Relaxed structures from a DFT study of the aqueous cleavage of the Si-Si bond of SiH2-SiH2 in the ring SiH2(SiH2)3 (a cluster model of amorphous silicon) by OH⁻; 3 further explicit waters

They can include metastable forms and fragments. Learned potentials proposed many of the starting structures.

The reactants' complex (15 H, 4 O and 4 Si atoms, charge -1, singlet), relaxed in B3LYP-D4 in a continuum of water:
23
pbc="F F F"
Si 0.827 -1.093 -1.977
Si 2.369 -1.524 -0.244
Si 2.262 0.744 0.4
Si 0.653 1.152 -1.276
O -0.336 -0.667 0.717
O -3.406 1.438 0.927
O -2.671 -0.95 -0.308
O -1.045 1.155 2.381
H -0.407 -1.919 -2.036
H 1.464 -1.214 -3.328
H 1.966 -2.53 0.777
H 3.719 -1.944 -0.733
H 1.913 1.052 1.811
H 3.551 1.459 0.132
H -0.679 1.656 -0.861
H 1.15 2.11 -2.316
H -0.087 -1.472 1.192
H -2.6 1.471 1.492
H -3.257 0.619 0.4
H -1.712 -0.877 0.069
H -2.569 -0.96 -1.27
H -0.395 1.87 2.319
H -0.708 0.424 1.733

The products' complex (15 H, 4 O and 4 Si atoms, charge -1, singlet), relaxed in B3LYP-D4 in a continuum of water:
23
pbc="F F F"
Si 0.407 2.161 -0.214
Si -1.8 1.611 0.372
Si -2.884 0.631 -1.464
Si 1.507 0.208 -0.956
O 1.372 -0.992 0.114
O -0.782 -2.54 0.14
O 3.422 -2.573 0.649
O 0.999 -0.363 2.669
H 1.083 2.79 0.958
H 0.345 3.195 -1.29
H -1.801 0.641 1.503
H -2.58 2.805 0.807
H -4.292 0.268 -1.147
H -2.896 1.573 -2.616
H 0.887 -0.123 -2.282
H 2.933 0.554 -1.262
H 0.022 -1.941 0.101
H -1.313 -2.287 -0.629
H -2.171 -0.604 -1.888
H 3.699 -2.327 1.543
H 2.651 -1.962 0.445
H 1.129 -0.589 1.702
H 0.061 -0.135 2.742

An intermediate (15 H, 4 O and 4 Si atoms, charge -1, singlet), relaxed in B3LYP-D4 in a continuum of water:
23
pbc="F F F"
Si 0.903 0.796 -1.327
Si 0.347 -1.097 -2.633
Si 0.555 -2.542 -0.771
Si 1.482 -0.717 0.362
O 0.216 -0.262 1.61
O -2.482 2.528 1.158
O 0.122 2.38 2.225
O -2.352 -0.253 0.745
H 2.036 1.619 -1.844
H -0.257 1.74 -1.219
H 1.218 -1.387 -3.81
H -1.048 -1.035 -3.167
H -0.774 -3.129 -0.395
H 1.463 -3.711 -0.967
H 2.571 -0.729 1.395
H 2.571 -1.031 -0.819
H 0.295 -0.761 2.44
H -2.545 1.57 0.948
H -1.576 2.607 1.53
H 0.206 1.413 2.006
H 0.794 2.817 1.681
H -1.403 -0.307 1.041
H -2.342 -0.511 -0.189

An intermediate (15 H, 4 O and 4 Si atoms, charge -1, singlet), relaxed in B3LYP-D4 in a continuum of water:
23
pbc="F F F"
Si 0.25 2.195 -0.029
Si 0.912 0.844 1.783
Si 2.594 -0.657 1.056
Si 0.369 1.058 -2.084
O -0.56 -0.328 -2.102
O -1.859 -2.197 1.067
O 0.304 -2.402 -0.687
O -2.906 -0.281 -0.622
H -1.127 2.762 0.112
H 1.17 3.368 -0.153
H -0.333 0.125 2.21
H 1.16 1.805 2.913
H 3.251 -0.92 2.408
H 3.564 0.42 0.579
H -0.156 1.895 -3.196
H 1.786 0.722 -2.398
H -0.206 -1.123 -1.597
H -1.499 -1.731 1.838
H -2.293 -1.487 0.532
H -0.421 -2.417 -0.016
H 1.084 -2.019 -0.198
H -2.116 -0.226 -1.211
H -2.966 0.593 -0.205
